Relaxed crystal structures

SrPb3S4 (R-3m), relaxed in HSE06+D3:
{"group": "R-3m", "cell": {"a": 4.167, "c": 40.962}, "sites": [["Sr", "3a", 0, 0, 0], ["Pb", "3b", 0, 0, 0.5], ["Pb", "6c", 0, 0, 0.2496], ["S", "6c", 0, 0, 0.1253], ["S", "6c", 0, 0, 0.375]]}

Li2Pb2S3 (C2/m), relaxed in HSE06+D3:
{"group": "C2/m", "cell": {"a": 12.289, "b": 4.088, "c": 6.536, "beta": 117.09}, "sites": [["Li", "4i", 0.2034, 0, 0.0742], ["Pb", "4i", 0.4165, 0, 0.6561], ["S", "2a", 0, 0, 0], ["S", "4i", 0.2126, 0, 0.7127]]}

Li2Pb2S3 (R-3m), relaxed in HSE06+D3:
{"group": "R-3m", "cell": {"a": 4.072, "c": 30.504}, "sites": [["Li", "6c", 0, 0, 0.1394], ["Pb", "6c", 0, 0, 0.3903], ["S", "3a", 0, 0, 0], ["S", "6c", 0, 0, 0.2179]]}

PbGeS2 (Pmc21), relaxed in HSE06+D3:
{"group": "Pmc2_1", "cell": {"a": 3.831, "b": 4.244, "c": 10.882}, "sites": [["Pb", "2a", 0, 0.1498, 0], ["Ge", "2b", 0.5, 0.3844, 0.2316], ["S", "2a", 0, 0.2576, 0.738], ["S", "2b", 0.5, 0.2981, 0.4412]]}

Na2Pb3S4 (C2/m), relaxed in HSE06+D3:
{"group": "C2/m", "cell": {"a": 13.586, "b": 4.176, "c": 10.76, "beta": 131.94}, "sites": [["Na", "4i", 0.355, 0, 0.6442], ["Pb", "2a", 0, 0, 0], ["Pb", "4i", 0.1544, 0, 0.7638], ["S", "4i", 0.2648, 0, 0.3348], ["S", "4i", 0.3931, 0, 0.0746]]}

SrPb3S4 (Cmmm), relaxed in HSE06+D3:
{"group": "Cmmm", "cell": {"a": 11.797, "b": 8.348, "c": 4.166}, "sites": [["Sr", "2a", 0, 0, 0], ["Pb", "2b", 0.5, 0, 0], ["Pb", "4f", 0.25, 0.25, 0.5], ["S", "4g", 0.2493, 0, 0], ["S", "4j", 0, 0.2486, 0.5]]}

PbGeS2 (P21/c), relaxed in HSE06+D3:
{"group": "P2_1/c", "cell": {"a": 5.819, "b": 11.168, "c": 5.776, "beta": 88.3}, "sites": [["Pb", "4e", 0.6852, 0.1149, 0.9027], ["Ge", "4e", 0.204, 0.1353, 0.4352], ["S", "4e", 0.154, 0.1557, 0.8497], ["S", "4e", 0.6164, 0.1452, 0.4084]]}

PbGeS2 (P21/c), relaxed in r2SCAN:
{"group": "P2_1/c", "cell": {"a": 5.926, "b": 11.407, "c": 5.874, "beta": 89.2}, "sites": [["Pb", "4e", 0.6924, 0.1134, 0.8704], ["Ge", "4e", 0.2147, 0.1394, 0.4173], ["S", "4e", 0.1577, 0.1581, 0.8242], ["S", "4e", 0.6173, 0.1483, 0.3997]]}

PbSnS2 (Pmn21), relaxed in HSE06+D3:
{"group": "Pmn2_1", "cell": {"a": 4.032, "b": 11.236, "c": 4.238}, "sites": [["Sn", "2a", 0, 0.8713, 0.11], ["Pb", "2a", 0, 0.3686, 0.3872], ["S", "2a", 0, 0.0995, 0.0079], ["S", "2a", 0, 0.6079, 0.4412]]}
